Relaxed structures from a DFT study of an adlayer of atomic H on Si-terminated C49-TiSi2(021) (axes a < c < b)

They can include metastable forms and reference structures, such as a clean host or a free molecule. Learned potentials proposed many of the starting structures, and made any amorphous part.

A slab (H5Si60Ti30), relaxed in rev-vdW-DF2 with the first 50 atoms held:
95
Lattice="11.7086 0 0 -1.6479 11.592 0 0 0 25" pbc="T T F"
Si 1.822 2.099 6
Si 10.859 4.418 6
Si 8.188 6.736 6
Si 5.517 9.055 6
Si 2.845 11.373 6
Si 8.806 2.053 6.371
Si 6.135 4.371 6.371
Si 3.464 6.689 6.371
Si 0.793 9.008 6.371
Si 9.83 11.326 6.371
Ti 7.108 0.096 7.026
Ti 4.437 2.414 7.026
Ti 1.766 4.732 7.026
Ti -0.906 7.051 7.026
Ti 8.132 9.369 7.026
Ti 11.299 2.226 7.299
Ti 8.627 4.544 7.299
Ti 5.956 6.863 7.299
Ti 3.285 9.181 7.299
Ti 0.614 11.499 7.299
Si 9.6 0.269 7.954
Si 6.929 2.587 7.954
Si 4.258 4.906 7.954
Si 1.586 7.224 7.954
Si -1.085 9.543 7.954
Si 4.876 0.222 8.325
Si 2.205 2.541 8.325
Si -0.466 4.859 8.325
Si 8.571 7.177 8.325
Si 5.9 9.496 8.325
Si 0.732 0.844 9.162
Si 9.77 3.162 9.162
Si 7.098 5.481 9.162
Si 4.427 7.799 9.162
Si 1.756 10.117 9.162
Si 7.717 0.797 9.533
Si 5.045 3.115 9.533
Si 2.374 5.434 9.533
Si -0.297 7.752 9.533
Si 8.74 10.07 9.533
Ti 3.347 1.158 10.188
Ti 0.676 3.477 10.188
Ti 9.713 5.795 10.188
Ti 7.042 8.114 10.188
Ti 4.371 10.432 10.188
Ti 10.209 0.97 10.46
Ti 7.538 3.289 10.46
Ti 4.866 5.607 10.46
Ti 2.195 7.926 10.46
Ti -0.476 10.244 10.46
Si 5.852 1.332 11.113
Si 3.181 3.661 11.101
Si 0.501 5.982 11.106
Si 9.534 8.295 11.111
Si 6.861 10.618 11.107
Si 1.104 1.267 11.485
Si 10.134 3.595 11.492
Si 7.47 5.912 11.49
Si 4.825 8.26 11.508
Si 2.131 10.544 11.488
Si 8.685 1.915 12.329
Si 6.019 4.236 12.33
Si 3.354 6.564 12.327
Si 0.677 8.861 12.324
Si 9.706 11.18 12.325
Si 1.292 4.152 12.716
Si 10.313 6.475 12.729
Si 7.583 8.813 12.75
Si 3.937 1.83 12.754
Si 4.963 11.07 12.776
Ti 11.243 2.157 13.344
Ti 5.882 6.798 13.345
Ti 3.227 9.097 13.346
Ti 0.553 11.421 13.35
Ti 8.588 4.505 13.411
Ti 6.451 2.029 13.593
Ti 3.778 4.35 13.588
Ti 1.095 6.649 13.602
Ti 10.136 8.981 13.597
Ti 7.466 11.301 13.597
Si 4.704 0.016 14.2
Si 2.029 2.346 14.203
Si -0.645 4.599 14.244
Si 8.368 7.03 14.159
Si 5.8 9.373 14.365
Si 3.525 6.766 14.65
Si 0.847 9.065 14.643
Si 9.885 11.393 14.646
Si 8.897 2.103 14.655
Si 6.185 4.437 14.656
H 9.571 4.958 14.972
H 5.483 0.912 15.22
H 2.806 3.264 15.208
H 0.163 5.504 15.23
H 9.143 7.877 15.221

A slab (H10Si60Ti30), relaxed in rev-vdW-DF2 with the first 50 atoms held:
100
Lattice="11.7086 0 0 -1.6479 11.592 0 0 0 25" pbc="T T F"
Si 1.822 2.099 6
Si 10.859 4.418 6
Si 8.188 6.736 6
Si 5.517 9.055 6
Si 2.845 11.373 6
Si 8.806 2.053 6.371
Si 6.135 4.371 6.371
Si 3.464 6.689 6.371
Si 0.793 9.008 6.371
Si 9.83 11.326 6.371
Ti 7.108 0.096 7.026
Ti 4.437 2.414 7.026
Ti 1.766 4.732 7.026
Ti -0.906 7.051 7.026
Ti 8.132 9.369 7.026
Ti 11.299 2.226 7.299
Ti 8.627 4.544 7.299
Ti 5.956 6.863 7.299
Ti 3.285 9.181 7.299
Ti 0.614 11.499 7.299
Si 9.6 0.269 7.954
Si 6.929 2.587 7.954
Si 4.258 4.906 7.954
Si 1.586 7.224 7.954
Si -1.085 9.543 7.954
Si 4.876 0.222 8.325
Si 2.205 2.541 8.325
Si -0.466 4.859 8.325
Si 8.571 7.177 8.325
Si 5.9 9.496 8.325
Si 0.732 0.844 9.162
Si 9.77 3.162 9.162
Si 7.098 5.481 9.162
Si 4.427 7.799 9.162
Si 1.756 10.117 9.162
Si 7.717 0.797 9.533
Si 5.045 3.115 9.533
Si 2.374 5.434 9.533
Si -0.297 7.752 9.533
Si 8.74 10.07 9.533
Ti 3.347 1.158 10.188
Ti 0.676 3.477 10.188
Ti 9.713 5.795 10.188
Ti 7.042 8.114 10.188
Ti 4.371 10.432 10.188
Ti 10.209 0.97 10.46
Ti 7.538 3.289 10.46
Ti 4.866 5.607 10.46
Ti 2.195 7.926 10.46
Ti -0.476 10.244 10.46
Si 5.851 1.345 11.091
Si 3.173 3.655 11.1
Si 0.509 5.984 11.094
Si 9.538 8.294 11.104
Si 6.869 10.618 11.096
Si 1.104 1.271 11.504
Si 10.14 3.59 11.49
Si 7.469 5.91 11.501
Si 4.796 8.227 11.494
Si 2.124 10.544 11.491
Si 8.694 1.919 12.339
Si 6.009 4.227 12.334
Si 3.353 6.547 12.34
Si 0.674 8.877 12.344
Si 9.704 11.18 12.339
Si 3.96 1.854 12.69
Si 1.282 4.184 12.692
Si 10.328 6.495 12.694
Si 7.655 8.819 12.68
Si 4.982 11.13 12.697
Ti 11.271 2.177 13.413
Ti 8.583 4.512 13.412
Ti 5.931 6.826 13.406
Ti 3.253 9.135 13.419
Ti 0.568 11.463 13.415
Ti 6.454 2.029 13.578
Ti 3.763 4.328 13.587
Ti 1.122 6.68 13.592
Ti 10.133 8.971 13.596
Ti 7.457 11.307 13.591
Si 4.728 0.049 14.134
Si -0.611 4.691 14.138
Si 2.029 2.335 14.232
Si 8.392 6.977 14.234
Si 5.703 9.314 14.186
Si 8.864 2.12 14.672
Si 6.18 4.438 14.669
Si 3.557 6.727 14.676
Si 0.837 9.084 14.679
Si 9.877 11.385 14.676
H 2.432 0.929 15.007
H 0.579 2.54 15.005
H 8.797 5.57 15.007
H 6.936 7.19 15.002
H 4.221 9.622 14.973
H 5.454 0.889 15.23
H 2.854 3.286 15.177
H 0.122 5.528 15.233
H 9.215 7.928 15.181
H 6.519 10.169 15.213

A slab (H10Si60Ti30), relaxed in rev-vdW-DF2 with the first 50 atoms held:
100
Lattice="11.7086 0 0 -1.6479 11.592 0 0 0 25" pbc="T T F"
Si 1.822 2.099 6
Si 10.859 4.418 6
Si 8.188 6.736 6
Si 5.517 9.055 6
Si 2.845 11.373 6
Si 8.806 2.053 6.371
Si 6.135 4.371 6.371
Si 3.464 6.689 6.371
Si 0.793 9.008 6.371
Si 9.83 11.326 6.371
Ti 7.108 0.096 7.026
Ti 4.437 2.414 7.026
Ti 1.766 4.732 7.026
Ti -0.906 7.051 7.026
Ti 8.132 9.369 7.026
Ti 11.299 2.226 7.299
Ti 8.627 4.544 7.299
Ti 5.956 6.863 7.299
Ti 3.285 9.181 7.299
Ti 0.614 11.499 7.299
Si 9.6 0.269 7.954
Si 6.929 2.587 7.954
Si 4.258 4.906 7.954
Si 1.586 7.224 7.954
Si -1.085 9.543 7.954
Si 4.876 0.222 8.325
Si 2.205 2.541 8.325
Si -0.466 4.859 8.325
Si 8.571 7.177 8.325
Si 5.9 9.496 8.325
Si 0.732 0.844 9.162
Si 9.77 3.162 9.162
Si 7.098 5.481 9.162
Si 4.427 7.799 9.162
Si 1.756 10.117 9.162
Si 7.717 0.797 9.533
Si 5.045 3.115 9.533
Si 2.374 5.434 9.533
Si -0.297 7.752 9.533
Si 8.74 10.07 9.533
Ti 3.347 1.158 10.188
Ti 0.676 3.477 10.188
Ti 9.713 5.795 10.188
Ti 7.042 8.114 10.188
Ti 4.371 10.432 10.188
Ti 10.209 0.97 10.46
Ti 7.538 3.289 10.46
Ti 4.866 5.607 10.46
Ti 2.195 7.926 10.46
Ti -0.476 10.244 10.46
Si 5.85 1.329 11.11
Si 3.178 3.665 11.092
Si 0.494 5.978 11.106
Si 9.549 8.3 11.09
Si 6.874 10.618 11.09
Si 1.099 1.274 11.485
Si 10.138 3.587 11.506
Si 7.468 5.903 11.491
Si 4.798 8.223 11.485
Si 2.132 10.547 11.499
Si 8.675 1.903 12.332
Si 6.017 4.221 12.34
Si 3.328 6.553 12.332
Si 9.717 11.189 12.335
Si 0.681 8.877 12.362
Si 3.953 1.864 12.692
Si 1.28 4.173 12.701
Si 10.281 6.499 12.698
Si 7.64 8.803 12.712
Si 4.994 11.101 12.708
Ti 11.247 2.18 13.421
Ti 8.589 4.488 13.409
Ti 5.88 6.784 13.36
Ti 3.262 9.131 13.369
Ti 0.575 11.468 13.367
Ti 6.428 2.001 13.614
Ti 3.773 4.366 13.599
Ti 1.062 6.659 13.584
Ti 10.145 8.975 13.573
Ti 7.486 11.292 13.574
Si 2.056 2.371 14.127
Si -0.657 4.66 14.229
Si 8.352 7.023 14.171
Si 5.781 9.266 14.171
Si 3.032 11.576 14.211
Si 8.855 2.096 14.665
Si 6.19 4.424 14.67
Si 3.473 6.778 14.663
Si 9.904 11.36 14.67
Si 0.788 8.995 14.776
H 3.217 0.172 14.973
H -0.244 3.254 15.004
H 9.6 4.861 15.002
H 3.399 10.155 14.98
H 5.487 0.922 15.187
H 2.784 3.192 15.235
H 0.145 5.637 15.173
H 9.16 7.87 15.209
H 6.503 10.16 15.226
H 1.215 9.499 16.132

A slab (H10Si60Ti30), relaxed in rev-vdW-DF2 with the first 50 atoms held:
100
Lattice="11.7086 0 0 -1.6479 11.592 0 0 0 25" pbc="T T F"
Si 1.822 2.099 6
Si 10.859 4.418 6
Si 8.188 6.736 6
Si 5.517 9.055 6
Si 2.845 11.373 6
Si 8.806 2.053 6.371
Si 6.135 4.371 6.371
Si 3.464 6.689 6.371
Si 0.793 9.008 6.371
Si 9.83 11.326 6.371
Ti 7.108 0.096 7.026
Ti 4.437 2.414 7.026
Ti 1.766 4.732 7.026
Ti -0.906 7.051 7.026
Ti 8.132 9.369 7.026
Ti 11.299 2.226 7.299
Ti 8.627 4.544 7.299
Ti 5.956 6.863 7.299
Ti 3.285 9.181 7.299
Ti 0.614 11.499 7.299
Si 9.6 0.269 7.954
Si 6.929 2.587 7.954
Si 4.258 4.906 7.954
Si 1.586 7.224 7.954
Si -1.085 9.543 7.954
Si 4.876 0.222 8.325
Si 2.205 2.541 8.325
Si -0.466 4.859 8.325
Si 8.571 7.177 8.325
Si 5.9 9.496 8.325
Si 0.732 0.844 9.162
Si 9.77 3.162 9.162
Si 7.098 5.481 9.162
Si 4.427 7.799 9.162
Si 1.756 10.117 9.162
Si 7.717 0.797 9.533
Si 5.045 3.115 9.533
Si 2.374 5.434 9.533
Si -0.297 7.752 9.533
Si 8.74 10.07 9.533
Ti 3.347 1.158 10.188
Ti 0.676 3.477 10.188
Ti 9.713 5.795 10.188
Ti 7.042 8.114 10.188
Ti 4.371 10.432 10.188
Ti 10.209 0.97 10.46
Ti 7.538 3.289 10.46
Ti 4.866 5.607 10.46
Ti 2.195 7.926 10.46
Ti -0.476 10.244 10.46
Si 5.851 1.341 11.097
Si 3.175 3.655 11.104
Si 0.51 5.984 11.094
Si 9.539 8.293 11.101
Si 6.874 10.62 11.091
Si 1.104 1.271 11.501
Si 10.14 3.59 11.49
Si 7.469 5.908 11.505
Si 4.798 8.224 11.492
Si 2.129 10.541 11.494
Si 8.691 1.922 12.339
Si 6.009 4.226 12.339
Si 3.35 6.554 12.344
Si 0.667 8.877 12.341
Si 9.705 11.181 12.334
Si 3.96 1.865 12.68
Si 1.283 4.186 12.695
Si 10.327 6.495 12.692
Si 7.645 8.819 12.689
Si 4.976 11.137 12.697
Ti 11.273 2.178 13.414
Ti 8.584 4.511 13.415
Ti 5.927 6.812 13.417
Ti 3.244 9.142 13.422
Ti 0.58 11.47 13.406
Ti 6.45 2.02 13.592
Ti 3.761 4.34 13.597
Ti 1.112 6.688 13.594
Ti 10.121 8.971 13.588
Ti 7.466 11.312 13.58
Si -0.611 4.693 14.137
Si 5.751 9.326 14.132
Si 4.722 0.002 14.186
Si 2.031 2.335 14.232
Si 8.391 6.974 14.23
Si 8.865 2.118 14.673
Si 6.187 4.426 14.677
Si 3.53 6.742 14.68
Si 0.816 9.106 14.677
Si 9.89 11.379 14.669
H 2.452 0.924 15
H 0.581 2.541 15.007
H 8.803 5.568 15.005
H 6.944 7.176 15.008
H 3.589 10.172 14.975
H 5.448 0.932 15.214
H 2.86 3.282 15.178
H 0.114 5.535 15.233
H 9.217 7.926 15.175
H 6.484 10.162 15.227

A slab (H10Si60Ti30), relaxed in rev-vdW-DF2 with the first 50 atoms held:
100
Lattice="11.7086 0 0 -1.6479 11.592 0 0 0 25" pbc="T T F"
Si 1.822 2.099 6
Si 10.859 4.418 6
Si 8.188 6.736 6
Si 5.517 9.055 6
Si 2.845 11.373 6
Si 8.806 2.053 6.371
Si 6.135 4.371 6.371
Si 3.464 6.689 6.371
Si 0.793 9.008 6.371
Si 9.83 11.326 6.371
Ti 7.108 0.096 7.026
Ti 4.437 2.414 7.026
Ti 1.766 4.732 7.026
Ti -0.906 7.051 7.026
Ti 8.132 9.369 7.026
Ti 11.299 2.226 7.299
Ti 8.627 4.544 7.299
Ti 5.956 6.863 7.299
Ti 3.285 9.181 7.299
Ti 0.614 11.499 7.299
Si 9.6 0.269 7.954
Si 6.929 2.587 7.954
Si 4.258 4.906 7.954
Si 1.586 7.224 7.954
Si -1.085 9.543 7.954
Si 4.876 0.222 8.325
Si 2.205 2.541 8.325
Si -0.466 4.859 8.325
Si 8.571 7.177 8.325
Si 5.9 9.496 8.325
Si 0.732 0.844 9.162
Si 9.77 3.162 9.162
Si 7.098 5.481 9.162
Si 4.427 7.799 9.162
Si 1.756 10.117 9.162
Si 7.717 0.797 9.533
Si 5.045 3.115 9.533
Si 2.374 5.434 9.533
Si -0.297 7.752 9.533
Si 8.74 10.07 9.533
Ti 3.347 1.158 10.188
Ti 0.676 3.477 10.188
Ti 9.713 5.795 10.188
Ti 7.042 8.114 10.188
Ti 4.371 10.432 10.188
Ti 10.209 0.97 10.46
Ti 7.538 3.289 10.46
Ti 4.866 5.607 10.46
Ti 2.195 7.926 10.46
Ti -0.476 10.244 10.46
Si 5.848 1.335 11.097
Si 3.174 3.647 11.107
Si 0.503 5.986 11.097
Si 9.541 8.3 11.099
Si 6.876 10.615 11.104
Si 1.094 1.268 11.492
Si 10.134 3.591 11.491
Si 7.464 5.908 11.491
Si 4.801 8.213 11.483
Si 2.132 10.553 11.495
Si 6.005 4.225 12.324
Si 3.332 6.537 12.333
Si 0.675 8.878 12.315
Si 9.699 11.167 12.329
Si 8.687 1.931 12.37
Si 3.946 1.822 12.703
Si 1.266 4.179 12.697
Si 10.287 6.484 12.721
Si 4.978 11.097 12.731
Si 7.63 8.775 12.761
Ti 3.247 9.087 13.325
Ti 11.284 2.166 13.378
Ti 8.571 4.464 13.402
Ti 5.882 6.779 13.367
Ti 0.543 11.477 13.376
Ti 6.412 2 13.553
Ti 3.742 4.33 13.607
Ti 1.079 6.709 13.57
Ti 10.172 8.966 13.571
Ti 7.479 11.303 13.612
Si 2.017 2.323 14.215
Si -0.629 4.705 14.155
Si 8.401 6.966 14.212
Si 5.728 9.288 14.196
Si 3.085 11.55 14.169
Si 8.79 2.142 14.715
Si 6.155 4.39 14.651
Si 3.497 6.756 14.659
H -0.075 8.016 14.747
Si 9.904 11.364 14.659
Si 1.015 9.272 14.794
H 2.416 0.891 14.986
H 0.554 2.535 14.985
H 5.452 0.856 15.225
H 2.837 3.261 15.18
H 8.889 3.675 15.211
H 0.14 5.568 15.206
H 9.179 7.884 15.213
H 6.513 10.203 15.201
H 1.1 9.338 16.294

A slab (H15Si60Ti30), relaxed in rev-vdW-DF2 with the first 50 atoms held:
105
Lattice="11.7086 0 0 -1.6479 11.592 0 0 0 25" pbc="T T F"
Si 1.822 2.099 6
Si 10.859 4.418 6
Si 8.188 6.736 6
Si 5.517 9.055 6
Si 2.845 11.373 6
Si 8.806 2.053 6.371
Si 6.135 4.371 6.371
Si 3.464 6.689 6.371
Si 0.793 9.008 6.371
Si 9.83 11.326 6.371
Ti 7.108 0.096 7.026
Ti 4.437 2.414 7.026
Ti 1.766 4.732 7.026
Ti -0.906 7.051 7.026
Ti 8.132 9.369 7.026
Ti 11.299 2.226 7.299
Ti 8.627 4.544 7.299
Ti 5.956 6.863 7.299
Ti 3.285 9.181 7.299
Ti 0.614 11.499 7.299
Si 9.6 0.269 7.954
Si 6.929 2.587 7.954
Si 4.258 4.906 7.954
Si 1.586 7.224 7.954
Si -1.085 9.543 7.954
Si 4.876 0.222 8.325
Si 2.205 2.541 8.325
Si -0.466 4.859 8.325
Si 8.571 7.177 8.325
Si 5.9 9.496 8.325
Si 0.732 0.844 9.162
Si 9.77 3.162 9.162
Si 7.098 5.481 9.162
Si 4.427 7.799 9.162
Si 1.756 10.117 9.162
Si 7.717 0.797 9.533
Si 5.045 3.115 9.533
Si 2.374 5.434 9.533
Si -0.297 7.752 9.533
Si 8.74 10.07 9.533
Ti 3.347 1.158 10.188
Ti 0.676 3.477 10.188
Ti 9.713 5.795 10.188
Ti 7.042 8.114 10.188
Ti 4.371 10.432 10.188
Ti 10.209 0.97 10.46
Ti 7.538 3.289 10.46
Ti 4.866 5.607 10.46
Ti 2.195 7.926 10.46
Ti -0.476 10.244 10.46
Si 5.843 1.333 11.118
Si 3.177 3.668 11.114
Si 0.502 5.981 11.117
Si 9.553 8.287 11.098
Si 6.869 10.617 11.094
Si 1.099 1.266 11.48
Si 10.13 3.578 11.484
Si 7.487 5.89 11.472
Si 4.769 8.216 11.483
Si 2.127 10.519 11.5
Si 8.66 1.903 12.334
Si 6.019 4.235 12.337
Si 0.653 8.853 12.31
Si 9.708 11.177 12.338
Si 3.344 6.562 12.413
Si 3.92 1.861 12.697
Si 1.279 4.18 12.707
Si 10.294 6.459 12.715
Si 7.652 8.81 12.704
Si 4.979 11.094 12.731
Ti 5.939 6.803 13.262
Ti 11.24 2.159 13.356
Ti 8.605 4.482 13.391
Ti 0.57 11.482 13.376
Ti 3.255 9.079 13.489
Ti 6.421 2.05 13.616
Ti 3.812 4.352 13.626
Ti 1.031 6.704 13.578
Ti 10.157 8.986 13.579
Ti 7.475 11.302 13.574
Si 1.973 2.319 14.235
Si 11.05 4.596 14.231
Si 8.353 7.008 14.154
Si 5.798 9.238 14.178
Si 3.062 11.569 14.167
Si 8.874 2.102 14.658
Si 9.88 11.414 14.666
H 5.274 3.455 14.785
Si 6.386 4.702 14.825
H -0.118 8.032 14.756
Si 0.932 9.31 14.803
H 2.564 0.867 14.954
H 9.536 4.951 14.972
H 3.118 5.57 15.044
H 3.02 7.898 14.993
H 3.523 10.149 15.01
Si 4.205 6.793 15.072
H 5.423 0.896 15.221
H 2.806 3.24 15.192
H 0.143 5.546 15.194
H 9.095 7.858 15.233
H 6.487 10.071 15.289
H 6.393 4.796 16.329
H 1.064 9.329 16.304
H 4.349 6.854 16.571

A slab (H15Si60Ti30), relaxed in rev-vdW-DF2 with the first 50 atoms held:
105
Lattice="11.7086 0 0 -1.6479 11.592 0 0 0 25" pbc="T T F"
Si 1.822 2.099 6
Si 10.859 4.418 6
Si 8.188 6.736 6
Si 5.517 9.055 6
Si 2.845 11.373 6
Si 8.806 2.053 6.371
Si 6.135 4.371 6.371
Si 3.464 6.689 6.371
Si 0.793 9.008 6.371
Si 9.83 11.326 6.371
Ti 7.108 0.096 7.026
Ti 4.437 2.414 7.026
Ti 1.766 4.732 7.026
Ti -0.906 7.051 7.026
Ti 8.132 9.369 7.026
Ti 11.299 2.226 7.299
Ti 8.627 4.544 7.299
Ti 5.956 6.863 7.299
Ti 3.285 9.181 7.299
Ti 0.614 11.499 7.299
Si 9.6 0.269 7.954
Si 6.929 2.587 7.954
Si 4.258 4.906 7.954
Si 1.586 7.224 7.954
Si -1.085 9.543 7.954
Si 4.876 0.222 8.325
Si 2.205 2.541 8.325
Si -0.466 4.859 8.325
Si 8.571 7.177 8.325
Si 5.9 9.496 8.325
Si 0.732 0.844 9.162
Si 9.77 3.162 9.162
Si 7.098 5.481 9.162
Si 4.427 7.799 9.162
Si 1.756 10.117 9.162
Si 7.717 0.797 9.533
Si 5.045 3.115 9.533
Si 2.374 5.434 9.533
Si -0.297 7.752 9.533
Si 8.74 10.07 9.533
Ti 3.347 1.158 10.188
Ti 0.676 3.477 10.188
Ti 9.713 5.795 10.188
Ti 7.042 8.114 10.188
Ti 4.371 10.432 10.188
Ti 10.209 0.97 10.46
Ti 7.538 3.289 10.46
Ti 4.866 5.607 10.46
Ti 2.195 7.926 10.46
Ti -0.476 10.244 10.46
Si 5.85 1.338 11.113
Si 3.178 3.664 11.097
Si 0.5 5.976 11.115
Si 9.544 8.291 11.115
Si 6.869 10.617 11.114
Si 1.103 1.263 11.489
Si 10.126 3.586 11.482
Si 7.472 5.892 11.48
Si 4.781 8.23 11.488
Si 2.114 10.524 11.477
Si 8.675 1.906 12.338
Si 5.998 4.213 12.324
Si 3.327 6.531 12.319
Si 0.656 8.845 12.345
Si 9.696 11.174 12.328
Si 3.907 1.837 12.728
Si 1.263 4.128 12.731
Si 7.642 8.799 12.686
Si 4.96 11.094 12.732
Si 10.291 6.471 12.753
Ti 11.222 2.149 13.297
Ti 5.903 6.795 13.294
Ti 0.556 11.401 13.332
Ti 8.569 4.497 13.374
Ti 3.231 9.136 13.4
Ti 6.454 2.046 13.595
Ti 3.774 4.348 13.588
Ti 1.131 6.644 13.594
Ti 10.112 9.002 13.615
Ti 7.467 11.308 13.604
Si 4.677 0.051 14.146
Si 1.981 2.282 14.2
Si -0.62 4.611 14.162
Si 8.312 6.943 14.223
Si 5.709 9.201 14.222
Si 0.832 9.063 14.673
Si 11.679 0.01 14.807
H 7.979 1.053 14.786
Si 9.044 2.304 14.831
H 5.231 3.423 14.781
Si 6.309 4.664 14.81
H 2.666 5.639 14.775
Si 3.75 6.886 14.8
H 8.936 10.356 14.778
H 8.827 5.439 14.972
H 4.188 9.527 14.981
H 5.435 0.899 15.219
H 2.79 3.22 15.174
H 9.087 7.837 15.244
H 6.508 10.117 15.213
H 0.083 5.471 15.256
H 0.054 0.101 16.306
H 9.123 2.401 16.333
H 6.441 4.747 16.308
H 3.797 7.034 16.297

A slab (H15Si60Ti30), relaxed in rev-vdW-DF2 with the first 50 atoms held:
105
Lattice="11.7086 0 0 -1.6479 11.592 0 0 0 25" pbc="T T F"
Si 1.822 2.099 6
Si 10.859 4.418 6
Si 8.188 6.736 6
Si 5.517 9.055 6
Si 2.845 11.373 6
Si 8.806 2.053 6.371
Si 6.135 4.371 6.371
Si 3.464 6.689 6.371
Si 0.793 9.008 6.371
Si 9.83 11.326 6.371
Ti 7.108 0.096 7.026
Ti 4.437 2.414 7.026
Ti 1.766 4.732 7.026
Ti -0.906 7.051 7.026
Ti 8.132 9.369 7.026
Ti 11.299 2.226 7.299
Ti 8.627 4.544 7.299
Ti 5.956 6.863 7.299
Ti 3.285 9.181 7.299
Ti 0.614 11.499 7.299
Si 9.6 0.269 7.954
Si 6.929 2.587 7.954
Si 4.258 4.906 7.954
Si 1.586 7.224 7.954
Si -1.085 9.543 7.954
Si 4.876 0.222 8.325
Si 2.205 2.541 8.325
Si -0.466 4.859 8.325
Si 8.571 7.177 8.325
Si 5.9 9.496 8.325
Si 0.732 0.844 9.162
Si 9.77 3.162 9.162
Si 7.098 5.481 9.162
Si 4.427 7.799 9.162
Si 1.756 10.117 9.162
Si 7.717 0.797 9.533
Si 5.045 3.115 9.533
Si 2.374 5.434 9.533
Si -0.297 7.752 9.533
Si 8.74 10.07 9.533
Ti 3.347 1.158 10.188
Ti 0.676 3.477 10.188
Ti 9.713 5.795 10.188
Ti 7.042 8.114 10.188
Ti 4.371 10.432 10.188
Ti 10.209 0.97 10.46
Ti 7.538 3.289 10.46
Ti 4.866 5.607 10.46
Ti 2.195 7.926 10.46
Ti -0.476 10.244 10.46
Si 5.845 1.34 11.112
Si 3.171 3.663 11.11
Si 0.501 5.972 11.113
Si 9.552 8.29 11.098
Si 6.872 10.616 11.088
Si 1.099 1.265 11.48
Si 10.136 3.578 11.48
Si 7.487 5.909 11.483
Si 4.781 8.219 11.483
Si 2.128 10.55 11.481
Si 8.671 1.904 12.332
Si 6.042 4.229 12.322
Si 0.657 8.881 12.304
Si 9.711 11.174 12.339
Si 3.325 6.548 12.425
Si 3.932 1.854 12.697
Si 1.281 4.177 12.716
Si 10.279 6.459 12.714
Si 7.653 8.811 12.701
Si 4.985 11.122 12.721
Ti 5.926 6.817 13.28
Ti 3.249 9.183 13.345
Ti 11.251 2.163 13.36
Ti 8.616 4.48 13.366
Ti 0.581 11.48 13.367
Ti 6.442 2.066 13.608
Ti 3.867 4.323 13.632
Ti 1.033 6.753 13.632
Ti 10.166 8.981 13.583
Ti 7.478 11.302 13.585
Si 1.979 2.301 14.239
Si 11.029 4.595 14.236
Si 8.333 7.004 14.165
Si 5.771 9.26 14.155
Si 3.072 11.582 14.163
Si 8.887 2.107 14.654
Si 9.894 11.4 14.666
H 5.307 3.436 14.777
Si 6.387 4.721 14.813
H -0.073 8.049 14.769
Si 1.025 9.302 14.797
H 2.59 0.853 14.948
Si 3.45 6.726 14.875
H 9.523 4.963 14.961
H 3.472 10.035 14.983
H 2.841 3.224 15.169
H 3.516 5.15 15.235
H 0.11 5.589 15.158
H 9.098 7.852 15.23
H 6.522 10.168 15.191
H 5.418 0.854 15.256
H 1.883 6.561 15.254
H 6.472 4.763 16.317
H 3.849 7.152 16.255
H 1.121 9.363 16.3

A slab (H15Si60Ti30), relaxed in rev-vdW-DF2 with the first 50 atoms held:
105
Lattice="11.7086 0 0 -1.6479 11.592 0 0 0 25" pbc="T T F"
Si 1.822 2.099 6
Si 10.859 4.418 6
Si 8.188 6.736 6
Si 5.517 9.055 6
Si 2.845 11.373 6
Si 8.806 2.053 6.371
Si 6.135 4.371 6.371
Si 3.464 6.689 6.371
Si 0.793 9.008 6.371
Si 9.83 11.326 6.371
Ti 7.108 0.096 7.026
Ti 4.437 2.414 7.026
Ti 1.766 4.732 7.026
Ti -0.906 7.051 7.026
Ti 8.132 9.369 7.026
Ti 11.299 2.226 7.299
Ti 8.627 4.544 7.299
Ti 5.956 6.863 7.299
Ti 3.285 9.181 7.299
Ti 0.614 11.499 7.299
Si 9.6 0.269 7.954
Si 6.929 2.587 7.954
Si 4.258 4.906 7.954
Si 1.586 7.224 7.954
Si -1.085 9.543 7.954
Si 4.876 0.222 8.325
Si 2.205 2.541 8.325
Si -0.466 4.859 8.325
Si 8.571 7.177 8.325
Si 5.9 9.496 8.325
Si 0.732 0.844 9.162
Si 9.77 3.162 9.162
Si 7.098 5.481 9.162
Si 4.427 7.799 9.162
Si 1.756 10.117 9.162
Si 7.717 0.797 9.533
Si 5.045 3.115 9.533
Si 2.374 5.434 9.533
Si -0.297 7.752 9.533
Si 8.74 10.07 9.533
Ti 3.347 1.158 10.188
Ti 0.676 3.477 10.188
Ti 9.713 5.795 10.188
Ti 7.042 8.114 10.188
Ti 4.371 10.432 10.188
Ti 10.209 0.97 10.46
Ti 7.538 3.289 10.46
Ti 4.866 5.607 10.46
Ti 2.195 7.926 10.46
Ti -0.476 10.244 10.46
Si 5.844 1.33 11.119
Si 3.175 3.671 11.104
Si 0.501 5.983 11.104
Si 9.548 8.296 11.093
Si 6.876 10.614 11.105
Si 1.098 1.274 11.485
Si 10.131 3.572 11.478
Si 7.484 5.889 11.473
Si 4.764 8.218 11.484
Si 2.126 10.52 11.501
Si 8.655 1.885 12.327
Si 6.006 4.225 12.326
Si 0.639 8.834 12.287
Si 3.338 6.556 12.404
Si 9.726 11.198 12.374
Si 3.914 1.849 12.694
Si 1.251 4.169 12.739
Si 10.269 6.446 12.731
Si 7.649 8.777 12.719
Si 4.976 11.082 12.738
Ti 11.215 2.165 13.33
Ti 8.563 4.435 13.332
Ti 5.932 6.794 13.254
Ti 0.593 11.45 13.343
Ti 3.225 9.086 13.483
Ti 6.399 2.03 13.611
Ti 3.801 4.353 13.624
Ti 1.029 6.699 13.559
Ti 10.133 8.974 13.562
Ti 7.494 11.28 13.59
Si 1.975 2.35 14.166
Si -0.657 4.643 14.177
Si 8.369 6.942 14.185
Si 5.788 9.237 14.174
Si 3.039 11.59 14.19
Si 8.847 2.093 14.652
H -0.164 8 14.736
H 5.276 3.43 14.77
Si 6.387 4.675 14.812
Si 0.878 9.271 14.785
Si 9.857 11.294 14.797
H 3.173 0.177 14.956
H 3.114 5.571 15.043
H 3 7.905 14.987
H 3.385 10.177 15.024
Si 4.191 6.8 15.058
H 5.46 0.936 15.196
H 2.828 3.216 15.17
H 0.121 5.58 15.176
H 9.122 7.878 15.196
H 6.51 10.072 15.27
H 0.172 0.13 16.195
H 6.387 4.779 16.314
H 1.007 9.345 16.286
H 4.346 6.869 16.554
